Relaxed structures: amorphous Ge29Se46S25

A learned potential made each cell by melting and quenching, and DFT then relaxed it at 0 K.

A cell of the glass, with its volume free (29 Ge, 25 S and 46 Se atoms), relaxed in r2SCAN+rVV10:
100
Lattice="14.367 0 0 0 14.367 0 0 0 14.367" pbc="T T T"
Ge 4.456 1.405 0.207
Se 8.627 3.784 0.15
S 6.394 0.354 0.436
Ge 6.364 4.434 0.439
Se 0.927 9.969 0.561
Se 7.664 11.479 0.61
Se 12.131 1.646 0.656
Se 3.187 6.801 0.842
Se 2.591 0.552 1.448
Se 11.417 12.423 1.365
S 4.87 3.176 1.505
S 13.774 6.177 1.49
Se 6.468 6.375 1.766
Se 10.757 10.232 1.928
S 9.165 3.685 2.285
Ge 1.46 6.343 2.388
Se 12.814 2.44 2.749
Ge 2.032 9.759 2.68
Se 4.378 10.166 2.694
Ge 8.208 5.533 3.137
S 9.397 14.229 3.152
Se 2.267 4.332 3.319
S 9.461 7.288 3.748
S 1.292 8.003 3.873
Se 13.216 0.522 4.011
Se 7.727 1.01 3.991
S 1.45 11.515 3.98
S 7.206 11.613 4.404
Ge 3.65 11.689 4.374
Se 4.284 13.978 4.51
Ge 11.029 14.286 4.745
Se 13.314 5.037 5.011
S 6.156 8.247 5.137
Ge 6.569 13.636 5.141
Se 7.37 4.939 5.266
Ge 1.174 4.341 5.403
Ge 8.086 7.196 5.549
S 11.603 12.308 5.647
Ge 6.279 10.298 5.964
S 1.198 2.21 6.124
Se 12.667 8.711 6.235
S 4.166 10.86 6.402
S 10.356 1.127 6.513
Ge 12.601 6.416 6.816
S 9.928 11.897 6.761
S 2.399 5.218 7.043
Se 10.431 5.55 7.216
Se 6.861 13.995 7.502
Se 9.24 7.551 7.571
Ge 9.239 13.893 7.611
Ge 2.287 3.111 7.847
Se 4.5 2.281 8.048
Se 7.483 10.313 8.003
Se 13.673 0.22 8.233
Se 1.469 9.785 8.345
Ge 13.719 8.731 8.366
Se 1.458 13.674 8.507
Se 13.919 6.426 8.784
Se 4.503 7.769 8.812
Se 4.868 4.172 9.437
Se 12.711 11.76 9.36
S 12.121 3.384 9.458
Ge 5.7 9.692 9.462
Ge 0.704 11.667 9.56
Ge 13.733 1.932 9.914
Se 6.411 6.765 9.876
Se 4.277 11.554 9.873
Se 10.045 14.07 9.861
S 12.492 9.637 9.988
Se 1.428 3.079 10.078
S 10.691 6.732 10.539
Se 7.564 2.244 10.64
Se 9.287 5.039 10.835
Se 6.92 8.711 11.239
Ge 10.804 3.099 11.316
Ge 8.335 0.152 11.447
Ge 5.495 3.128 11.507
S 6.802 12.928 11.478
S 13.236 0.76 11.78
S 1.105 11.475 11.775
Ge 3.263 10.911 11.915
Se 0.732 6.788 12.243
Se 3.871 1.574 12.263
S 3.568 8.73 12.275
Se 10.379 11.076 12.411
Se 5.701 5.177 12.681
Ge 11.159 6.846 12.689
S 11.935 4.778 13.262
S 12.573 8.457 13.295
Se 9.602 0.392 13.423
Ge 14.123 1.557 13.693
Se 1.133 3.472 13.674
Ge 1.964 8.181 13.732
Ge 6.224 12.819 13.651
Ge 14.06 5.331 13.812
Se 3.98 12.123 13.844
Se 9.297 7.472 14.021
Ge 10.7 9.393 14.061
Ge 9.65 12.509 14.118
Se 1.262 14.128 14.072

A cell of the glass, with its volume free (29 Ge, 25 S and 46 Se atoms), relaxed in r2SCAN+rVV10:
100
Lattice="14.4761 0 0 0 14.4761 0 0 0 14.4761" pbc="T T T"
Se 12.812 10.387 0.279
Ge 10.348 5.846 0.377
Ge 14.102 12.207 0.606
Se 0.13 5.082 0.844
Ge 2.33 5.9 0.763
Se 1.482 1.196 0.916
Se 9.328 13.888 0.862
S 1.834 11.766 0.955
Se 11.542 7.67 1.249
Ge 7.126 13.443 1.612
Ge 13.693 1.108 1.729
Se 9.693 4.225 1.932
Se 5.952 4.464 2.103
Se 7.853 7.949 2.151
Se 4.057 13.801 2.25
Se 2.455 2.757 2.407
Se 0.361 8.51 2.396
Se 13.122 13.422 2.404
S 5.864 0.589 2.52
Ge 7.943 5.643 2.713
Ge 1.866 10.353 2.656
S 3.269 6.112 2.791
Se 4.191 9.865 2.752
S 7.117 11.802 3.142
Se 13.347 2.439 3.64
Ge 4.913 11.985 3.562
Ge 1.554 7.068 3.851
Ge 1.15 2.37 4.326
Ge 8.162 8.115 4.501
Se 1.012 11.411 4.581
Se 0.011 5.538 4.827
S 8.101 5.899 4.928
Se 10.214 9.229 4.879
Se 1.293 0.187 5.246
S 6.503 9.269 5.482
S 2.63 8.016 5.562
S 1.511 4.155 5.661
Se 4.739 12.404 5.907
Ge 1.22 9.626 6.138
Se 9.488 12.886 6.308
Ge 3.388 14.327 6.332
S 4.629 1.719 6.577
Ge 9.539 10.544 6.73
S 13.129 12.211 6.71
S 13.736 8.711 6.77
S 12.062 1.086 7.218
Se 7.4 9.725 7.444
S 10.157 4.513 7.495
Ge 11.445 13.44 7.524
Se 6.38 4.325 7.635
Se 2.42 10.674 7.861
S 13.656 3.986 7.997
S 6.746 6.466 8.044
Ge 12.89 10.397 7.958
Se 8.452 1.262 8.276
S 10.757 10.036 8.537
S 2.917 14.064 8.53
Ge 8.427 3.601 8.612
Ge 3.88 1.579 8.703
Ge 11.753 4.478 9.079
Se 2.73 3.597 9.247
S 6.834 12.867 9.166
Ge 12.34 1.064 9.456
Se 1.493 7.308 9.533
Ge 0.446 3.206 9.677
Ge 1.407 9.677 9.741
Se 11.943 6.675 9.898
Se 11.391 13.423 9.902
Ge 7.165 0.407 10.085
S 0.026 1.056 10.057
Se 13.751 10.6 10.174
Ge 7.117 6.394 10.254
S 4.731 10.118 10.353
Se 5.288 1.734 10.612
Se 8.295 8.407 10.591
Se 11.251 2.784 10.675
Se 8.383 4.459 10.828
Ge 14.128 6.615 10.886
Se 6.319 11.474 10.861
Se 4.902 6.259 11.197
Se 2.818 10.559 11.473
Se 0.199 4.447 11.698
S 8.466 0.582 11.925
S 9.495 11.651 12.241
Se 13.845 8.227 12.667
Ge 8.126 8.54 12.95
Ge 4.857 7.337 13.29
Ge 8.295 13.278 13.284
S 14.359 13.608 13.293
Se 12.264 14.295 13.265
S 11.769 5.08 13.36
Se 8.304 6.27 13.692
S 6.062 9.122 13.704
Se 9.785 10.074 13.759
Se 2.655 7.848 13.904
Se 6.113 12.763 14.042
Se 3.445 4.132 14.055
Se 5.623 5.018 14.247
Ge 13.145 6.639 14.243
Se 12.391 1.908 14.357

A cell of the glass, with its volume free (29 Ge, 25 S and 46 Se atoms), relaxed in r2SCAN+rVV10:
100
Lattice="14.6492 0 0 0 14.6492 0 0 0 14.6492" pbc="T T T"
Se 2.98 12.726 0.104
S 9.373 0.064 0.343
Se 9.123 8.667 0.409
S 14.018 4.539 0.62
S 2.554 9.304 0.78
Ge 14.256 6.708 1.11
Ge 7.777 6.88 1.225
Se 12.493 1.583 1.9
Ge 2.342 11.255 1.862
Se 11.282 11.288 1.966
Se 10.886 3.283 2.079
Se 5.639 7.415 2.142
Ge 10.792 8.928 2.088
Se 0.022 11.24 2.342
Se 7.543 11.864 2.446
Se 1.536 6.769 2.553
Se 12.64 7.551 2.671
Se 8.96 5.721 2.893
S 1.497 4.697 3.295
Se 5.263 0.236 3.417
Se 1.757 14.484 3.401
Se 8.871 0.809 3.474
Ge 9.518 11.192 3.579
Se 3.823 11.153 3.71
Ge 7.268 13.74 3.881
S 9.755 9.015 4.071
Ge 0.169 12.839 4.053
Se 6.201 8.154 4.317
Ge 3.664 13.429 4.338
S 12.823 13.784 4.306
Se 14.306 4.255 4.42
Ge 7.459 6.178 4.7
S 6.143 4.358 4.756
Se 8.544 1.981 5.477
Se 9.784 12.435 5.601
S 0.785 11.694 5.852
Se 7.515 12.826 6.071
Se 12.338 6.667 6.18
Se 1.595 7.106 6.175
Ge 14.435 5.611 6.381
S 8.899 6.01 6.406
Ge 13.088 14.634 6.379
Se 3.919 13.524 6.721
Se 11.83 1.947 6.823
Se 0.608 0.789 6.864
Ge 5.564 4.262 6.9
S 9.813 1.068 7.019
Se 3.776 2.71 7.004
Ge 1.608 13.305 7.147
Se 6.835 9.132 7.461
S 12.5 12.898 7.651
Ge 8.727 7.768 7.802
Se 4.505 6.134 7.879
Se 10.472 9.33 8.024
S 14.541 4.191 8.109
Se 3.165 9.751 8.122
Ge 12.373 7.943 8.152
Ge 1.35 8.204 8.273
Se 14.068 9.579 8.313
Se 6.981 3.294 8.533
Ge 6.085 7.446 9.018
Ge 4.824 2.474 9.132
S 1.306 12.698 9.266
Ge 13.786 13.191 9.442
S 8.101 6.756 9.701
Ge 14.262 5.505 9.895
Se 4.866 0.344 10.137
Se 12.157 6.576 10.072
Se 1.523 6.873 10.207
S 5.326 11.601 10.289
S 13.335 0.507 10.398
Ge 3.958 9.832 10.356
S 3.776 3.598 10.768
S 5.071 7.995 10.929
S 12.84 11.825 10.935
Se 9.892 14.433 11.175
Se 8.7 10.59 11.415
Se 14.383 4.045 11.726
Ge 12.105 13.801 11.686
Ge 3.786 1.621 11.832
Se 2.191 10.17 11.867
S 1.696 0.817 12.057
Ge 6.581 11.355 12.133
S 6.781 13.426 13.001
S 11.526 2.373 13.142
Ge 9.002 13.506 13.147
Ge 13.356 5.447 13.342
Se 9.86 11.303 13.339
Se 11 5.875 13.385
S 14.252 7.503 13.664
Se 7.33 5.663 13.84
Se 5.726 9.947 13.839
Ge 3.451 10.589 13.823
S 12.755 13.722 13.828
Se 4.629 1.857 14.056
Se 1.25 1.372 14.18
Se 8.032 3.516 14.398
Ge 10.413 3.82 14.408
S 2.741 2.955 14.458
Ge 11.498 0.713 14.617

A cell of the glass, with its volume free (29 Ge, 25 S and 46 Se atoms), relaxed in r2SCAN+rVV10:
100
Lattice="14.1904 0 0 0 14.1904 0 0 0 14.1904" pbc="T T T"
S 3.813 6.452 0.107
S 0.056 8.55 0.121
Se 7.196 8.057 0.152
Ge 1.891 0.072 0.34
Ge 6.002 6.023 0.276
S 10.492 4.609 0.382
S 4.451 2.944 0.511
Se 0.762 4.054 0.514
Ge 2.89 11.031 0.742
S 0.998 12.225 0.729
Se 7.357 13.231 0.71
Ge 12.426 9.328 1.119
S 12.28 1.792 1.898
Se 10.776 7.792 1.889
S 2.751 9.115 1.883
Ge 10.613 3.231 2.084
Se 4.386 12.178 2.214
S 8.546 2.064 2.274
S 6.541 5.293 2.354
Se 2.125 0.899 2.545
Ge 4.845 3.861 2.507
Ge 1.436 3.176 2.605
Se 10.755 12.904 2.646
Ge 8.649 13.91 2.584
S 12.997 10.169 3.125
Ge 3.979 10.178 3.42
Se 2.958 4.77 3.533
S 5.261 2.019 3.724
Ge 11.964 0.51 3.751
Se 10.87 4.866 3.754
Se 6.219 9.584 3.843
Ge 11.211 9.015 3.867
Ge 7.367 1.955 4.298
Se 14.109 3.248 4.492
Se 13.723 13.378 4.597
Se 7.588 13.825 4.708
Se 9.533 10.43 4.792
S 2.718 10.467 5.23
S 10.763 1.314 5.446
Ge 10.194 3.48 5.538
Se 0.606 7.164 5.472
S 11.41 7.676 5.648
S 4.148 7.082 5.669
S 7.937 3.477 5.755
Se 7.89 6.94 5.844
Ge 5.978 8.342 5.834
Se 1.552 2.402 5.963
Ge 2.452 8.463 6.192
Ge 9.502 8.631 6.342
Ge 0.474 0.335 6.49
S 5.074 0.682 7.157
Se 13.246 10.842 7.227
Se 6.83 11.523 7.172
S 1.891 12.92 7.198
Se 4.964 4.247 7.392
S 10.088 12.848 7.44
Se 10.722 4.43 7.626
Ge 0.044 6.191 7.617
Se 13.038 4.102 7.659
Se 5.736 9.58 7.862
Se 13.072 0.629 8.208
Ge 12.15 12.617 8.338
Ge 3.429 13.953 8.4
Se 2.283 9.098 8.477
Ge 8.794 11.389 8.538
Se 1.917 5.31 8.642
Ge 4.811 2.301 8.709
S 12.853 7.526 8.749
Se 9.631 9.185 8.658
Se 7.966 1.075 8.814
Ge 14.138 9.332 8.891
Se 5.277 5.937 8.971
Se 7.618 5.784 9.232
S 2.777 1.626 9.426
S 9.838 1.317 9.879
Se 4.456 12.391 9.852
Se 6.409 1.968 10.426
Se 11.981 12.155 10.627
Se 8.21 12.071 10.757
Ge 2.07 6.384 10.95
S 0.142 9.868 11.05
Ge 10.075 13.507 10.966
Se 0.893 13.277 11.445
S 10.141 5.48 11.52
Se 2.787 4.04 11.555
Ge 7.882 5.901 11.567
Se 13.91 5.948 11.8
Ge 3.178 12.673 11.831
Se 7.227 8.141 11.992
Ge 13.383 8.158 12.256
Se 10.353 3.574 12.544
Se 11.032 8.619 12.48
Se 3.531 10.484 12.733
Se 0.592 1.026 12.778
S 6.777 4.548 12.943
Se 10.53 14.172 13.194
Se 4.042 14.165 13.442
Se 8.326 0.693 13.539
Se 11.292 10.636 13.663
Ge 2.996 4.413 13.816

A cell of the glass, with its volume free (29 Ge, 25 S and 46 Se atoms), relaxed in r2SCAN+rVV10:
100
Lattice="14.4431 0 0 0 14.4431 0 0 0 14.4431" pbc="T T T"
Se 5.333 2.477 0.045
Se 8.613 0.127 0.3
Se 13.81 5.705 0.287
Se 4.124 9.725 0.258
Ge 14.241 11.753 0.266
Ge 4.619 12.041 0.31
Ge 10.906 10.459 0.601
S 12.203 12.269 0.965
Ge 1.906 9.65 1.09
Ge 9.826 1.973 1.198
Ge 13.053 3.693 1.318
Ge 1.489 5.847 1.326
Se 8.547 3.968 1.492
Se 11.798 8.503 1.53
Se 7.41 7.156 1.734
S 0.418 2.482 1.781
Se 1.413 11.794 2.041
Se 9.099 10.845 2.113
Se 4.535 13.602 2.145
Se 5.322 7.562 2.639
Se 1.657 7.861 2.639
Se 1.683 3.971 2.837
S 11.943 4.348 3.131
Ge 10.164 9.034 3.241
S 6.441 13.365 3.165
Se 10.186 0.925 3.273
Se 4.68 5.358 3.297
Se 8.909 7.022 3.591
Ge 11.721 2.439 4.245
S 4.235 10.649 4.284
S 13.598 7.203 4.725
Se 13.616 1.139 4.869
Ge 5.846 12.065 4.912
Se 0.689 9.886 5.043
S 11.007 9.527 5.214
Se 3.454 5.633 5.257
Se 1.751 13.559 5.362
Ge 11.303 7.172 5.461
Ge 2.485 11.343 5.463
Se 7.843 10.887 5.58
Se 6.962 2.35 5.905
S 7.048 8.895 6.123
S 3.068 2.106 6.409
Se 10.936 3.005 6.393
S 0.192 4.427 6.553
Ge 13.965 6.543 6.77
Ge 12.545 1.336 6.986
S 4.77 5.306 7
Se 5.287 13.21 6.954
Ge 3.247 14.393 6.976
Ge 5.003 3.081 7.051
Ge 0.84 9.546 7.385
S 2.981 10.5 7.611
S 12.047 7.004 7.724
Se 11.562 13.728 7.693
S 1.208 7.48 8.006
S 6.254 9.001 7.994
Ge 7.496 1.629 8.105
Se 13.71 11.046 8.239
Se 8.009 13.768 8.314
Ge 0.001 3.851 8.678
Se 13.952 1.557 8.852
Se 9.448 2.528 9.143
S 2.439 13.971 9.094
Ge 9.999 0.221 9.221
Se 5.551 2.417 9.23
Se 9.936 9.388 9.312
Ge 7.806 8.35 9.494
Ge 3.018 11.863 9.521
S 1.997 4.264 9.617
S 7.989 6.108 9.639
Se 12.749 5.032 9.86
Se 5.282 11.528 10.179
Ge 14.083 10.642 10.554
S 1.864 10.623 10.989
Se 13.201 8.474 11.12
S 6.567 0.426 11.452
Ge 10.849 8.787 11.465
Se 10.381 14.213 11.523
Se 6.897 8.753 11.637
Ge 1.32 4.397 11.742
Se 13.016 12.464 11.679
Se 13.444 3.842 11.783
Ge 7.99 6.653 11.83
Ge 5.602 12.961 12.073
S 8.542 3.049 12.264
Se 4.176 2.447 12.412
Se 2.194 6.538 12.424
Ge 8.496 0.827 12.5
Se 10.282 6.705 12.507
Se 10.108 10.608 12.793
S 2.081 2.709 13.015
Se 0.275 13.345 12.976
Se 3.528 13.382 13.115
S 6.5 5.701 13.17
Se 6.797 11.823 13.772
Ge 7.258 3.752 13.956
S 0.257 9.67 13.989
Se 11.803 2.271 14.336
S 3.176 5.891 14.265

A cell of the glass, with its volume free (29 Ge, 25 S and 46 Se atoms), relaxed in r2SCAN+rVV10:
100
Lattice="14.6067 0 0 0 14.6067 0 0 0 14.6067" pbc="T T T"
Ge 11.923 3.372 0.209
Ge 4.926 13.323 0.278
Se 9.8 2.371 0.386
Ge 13.696 14.602 0.401
Se 1.723 7.786 0.926
Se 13.846 2.307 0.99
Se 2.897 12.482 1.171
Se 6.756 14.551 1.24
Se 6.369 7.772 1.301
Se 2.667 1.624 1.444
Se 4.074 4.72 1.352
S 11.878 5.259 1.43
S 12.206 10.841 1.356
Ge 5.852 10.089 1.568
S 9.522 8.342 2.145
S 14.287 13.609 2.317
Ge 1.835 14.217 2.366
S 7.501 11.304 2.471
Ge 11.301 9.463 2.87
S 4.158 9.739 3.029
Se 1.476 7.215 3.178
Ge 3.014 5.43 3.338
Se 13.068 8.045 3.357
Ge 6.651 0.533 3.535
Ge 5.46 7.948 3.498
Ge 8.461 9.681 3.632
S 8.716 1.419 3.733
Ge 3.203 1.899 3.741
Se 5.445 2.464 4.154
S 2.462 14.531 4.495
S 4.764 6.128 4.559
Se 2.046 3.723 4.701
Se 10.351 10.595 4.723
S 6.283 13.409 4.879
Se 13.643 4.971 4.97
S 10.053 6.284 5.127
Se 7.066 8.556 5.132
Ge 12.212 6.833 5.201
Ge 9.157 1.303 5.924
Se 0.07 11.023 5.968
S 10.08 13.905 6.189
S 10.755 2.8 6.388
Se 1.721 7.39 6.727
Se 3.788 10.556 6.738
Ge 9.819 4.816 6.822
Ge 5.976 14.439 6.84
S 12.583 7.99 7.086
Se 13.724 0.013 7.172
Se 7.491 5.018 7.222
Ge 1.617 9.709 7.225
Se 3.923 0.937 7.288
Se 13.85 4.453 7.274
Se 7.37 1.644 7.416
Ge 14.276 6.737 7.794
Ge 13.934 12.345 7.775
Ge 11.509 14.075 7.896
Se 8.321 8.801 8.292
S 6.218 12.787 8.296
S 11.817 11.923 8.41
S 2.74 13.952 8.355
Ge 4.089 12.148 8.474
Se 10.575 5.555 8.947
Ge 8.393 6.496 8.872
Se 2.194 4.096 9.263
Se 0.868 9.716 9.487
Se 0.714 12.043 9.698
Se 10.863 0.802 9.795
S 14.478 6.777 10.04
Se 4.403 8.92 10.027
Ge 6.786 8.87 10.107
Se 5.264 2.744 10.251
Se 0.168 4.604 10.32
Se 4.071 11.142 10.654
Se 7.096 6.612 10.842
S 10.167 13.736 11.069
Ge 3.513 3.983 11.243
Se 7.308 10.925 11.198
S 8.796 3.144 11.482
Se 13.739 0.198 11.558
Se 9.569 10.536 11.556
Ge 6.771 2.333 12.021
S 6.782 0.07 12.243
Se 12.745 11.061 12.277
Ge 12.013 13.346 12.327
Se 3.907 6.033 12.375
Se 12.137 4.401 12.655
Se 4.641 14.386 12.73
Se 2.304 2.848 12.931
Se 0.576 13.974 13.25
Ge 8.742 3.953 13.587
S 12.539 7.947 13.568
S 9.388 9.86 13.715
S 9.1 6.163 13.806
Se 6.45 3.505 14.043
Ge 2.63 4.922 14.049
Ge 11.58 9.934 14.037
Ge 11.324 6.148 14.059
Se 5.532 11.134 14.113
Se 0.6 6.031 14.451
S 11.626 13.985 14.458
